Relaxed surfaces of Sr3Nb4O12 (Im-3)

Miller indices refer to the conventional cell with roughly a = 8.0 Å. A slab's termination, or an adsorbate's site, needn't be the most stable one. Unless it was free, the lattice is the bulk crystal's, which may come from another functional.

A (310) slab (20 Nb, 60 O and 15 Sr atoms), relaxed in r2SCAN with the first 33 atoms held:
95
Lattice="7.9941 0 0 -3.997 12.6397 0 0 0 28.151" pbc="T T F"
O 0 2.519 11.735
O 2.127 4.434 12.204
O 5.867 4.434 12.204
O -1.965 10.622 12.195
O 1.965 10.622 12.195
O 3.997 6.392 12.756
Sr 0 0 12.867
Nb -1.999 6.32 12.867
Nb 1.999 6.32 12.867
O 0 6.248 12.978
O 2.032 2.018 13.54
O 5.962 2.018 13.54
O -1.87 8.205 13.531
O 1.87 8.205 13.531
O 3.997 10.121 13.999
Sr 0 3.792 14.131
Sr 3.997 3.792 14.131
Nb -1.999 10.112 14.131
Nb 1.999 10.112 14.131
O 0 10.103 14.263
O 2.032 5.566 14.723
O 5.962 5.566 14.723
O -2.127 12.018 14.732
O 2.127 12.018 14.732
O 0 1.336 15.284
Nb 1.999 1.264 15.395
Nb 5.996 1.264 15.395
Sr 0 7.584 15.395
O 3.997 1.192 15.506
O 2.127 3.149 16.059
O 5.867 3.149 16.059
O -2.032 9.602 16.068
O 2.032 9.602 16.068
O 0 3.551 7.648
O 3.997 3.579 7.753
Nb 1.971 3.931 7.964
Nb 6.023 3.931 7.964
O 2.075 5.72 8.385
O 5.919 5.72 8.385
O -2.027 12.405 8.637
O 2.027 12.405 8.637
O 0 7.66 8.991
Sr 0 1.188 9.191
Sr 3.997 1.154 9.211
Nb -1.968 7.607 9.17
Nb 1.968 7.607 9.17
O 3.997 7.575 9.151
O 1.983 2.958 9.598
O 6.011 2.958 9.598
O -2 9.49 9.68
O 2 9.49 9.68
Nb -1.987 11.409 10.198
Nb 1.987 11.409 10.198
O 0 11.4 10.307
Sr 3.997 5.142 10.435
O 3.997 11.368 10.454
O -1.969 7.005 10.96
O 1.969 7.005 10.96
O 1.904 0.617 11.111
O 6.09 0.617 11.111
O 3.997 2.564 11.465
Nb 2.003 2.498 11.636
Nb 5.991 2.498 11.636
Sr 0 9.012 11.582
Sr 3.997 8.963 11.579
O 0 5.019 16.613
Sr 3.997 11.228 16.583
Sr 0 11.364 16.56
Nb 2.016 5.012 16.68
Nb 5.978 5.012 16.68
O 3.997 5.086 16.653
O 1.817 0.437 17.247
O 6.178 0.437 17.247
O -1.831 6.995 17.186
O 1.831 6.995 17.186
O 0 8.917 17.842
O 3.997 8.871 17.892
Nb -1.962 8.792 18.003
Nb 1.962 8.792 18.003
Sr 3.997 2.763 18.514
O 2.14 4.715 18.58
O 5.854 4.715 18.58
O -2.079 10.625 18.839
O 2.079 10.625 18.839
O 0 12.451 18.811
Sr 3.997 6.404 18.875
Sr 0 6.107 19.02
Nb 1.993 0.046 19.072
Nb 6.001 0.046 19.072
O 3.997 12.381 19.472
O -2.192 7.974 19.695
O 2.192 7.974 19.695
O 2.296 1.565 19.95
O 5.698 1.565 19.95
Sr 3.997 9.897 20.189

A (301) slab (20 Nb, 60 O and 15 Sr atoms), relaxed in r2SCAN with the first 34 atoms held:
95
Lattice="7.9941 0 0 3.997 12.6397 0 0 0 27.9285" pbc="T T F"
O 7.994 12.528 11.93
Nb 1.999 0 12.002
Nb 5.996 0 12.002
Sr 3.997 6.32 12.002
Sr 7.994 6.32 12.002
O 7.994 0.111 12.074
O 6.124 8.247 12.645
O 9.864 8.247 12.645
O 2.032 1.855 12.756
O 5.962 1.855 12.756
O 7.994 3.66 13.257
Nb 1.999 3.792 13.266
Nb 5.996 3.792 13.266
O 3.997 3.924 13.275
Sr 7.994 10.112 13.266
O 1.965 5.728 13.776
O 6.029 5.728 13.776
O 6.124 11.976 13.888
O 9.864 11.976 13.888
Sr 3.997 1.264 14.53
Sr 7.994 1.264 14.53
O 3.997 7.473 14.458
Nb 5.996 7.584 14.53
Nb 9.993 7.584 14.53
O 7.994 7.695 14.602
O 2.127 3.191 15.173
O 5.867 3.191 15.173
O 5.962 9.439 15.284
O 10.026 9.439 15.284
Sr 3.997 5.056 15.794
O 7.994 11.243 15.785
Nb 5.996 11.376 15.794
Nb 9.993 11.376 15.794
O 3.997 11.508 15.803
O 5.971 12.364 7.702
O 10.017 12.364 7.702
Nb 2.031 1.42 8.404
O 3.997 1.405 8.361
Nb 5.963 1.42 8.404
O 7.994 1.557 8.416
O 2.04 3.48 8.361
O 5.955 3.48 8.361
Sr 3.997 7.7 8.503
O 5.694 9.457 8.855
O 10.294 9.457 8.855
Sr 7.994 11.249 8.865
Sr 3.997 11.424 9.084
O 3.997 5.315 9.394
Nb 1.991 4.972 9.526
Nb 6.003 4.972 9.526
O 7.994 4.948 9.609
O 6.061 6.916 10.025
O 9.927 6.916 10.025
O 1.922 0.934 10.209
O 6.072 0.934 10.209
Nb 5.991 8.933 10.657
Nb 9.997 8.933 10.657
O 7.994 9.045 10.688
O 3.997 8.613 10.826
Sr 7.994 2.501 10.877
O 5.922 10.836 11.18
O 10.066 10.836 11.18
O 2.016 4.365 11.314
O 5.978 4.365 11.314
O 2.011 0.682 16.324
O 5.983 0.682 16.324
O 5.9 7.02 16.44
O 10.088 7.02 16.44
O 7.994 2.451 16.878
Sr 3.997 8.729 16.951
Sr 7.994 8.657 16.981
Nb 1.994 2.531 17.097
Nb 6 2.531 17.097
O 3.997 2.601 17.171
O 2.003 4.448 17.594
O 5.991 4.448 17.594
O 5.896 10.851 17.762
O 10.092 10.851 17.762
Sr 7.994 0.155 18.208
O 3.997 6.264 18.247
O 7.994 6.406 18.346
Nb 1.997 6.245 18.455
Nb 5.997 6.245 18.455
O 1.723 2.047 18.923
O 6.271 2.047 18.923
O 5.891 8.246 19.003
O 10.097 8.246 19.003
Sr 7.994 3.872 19.403
Sr 3.997 3.801 19.473
Nb 6.001 10.038 19.47
Nb 9.987 10.038 19.47
O 7.994 10.163 19.671
O 3.997 10.43 19.755
O 2.033 5.298 20.041
O 5.961 5.298 20.041
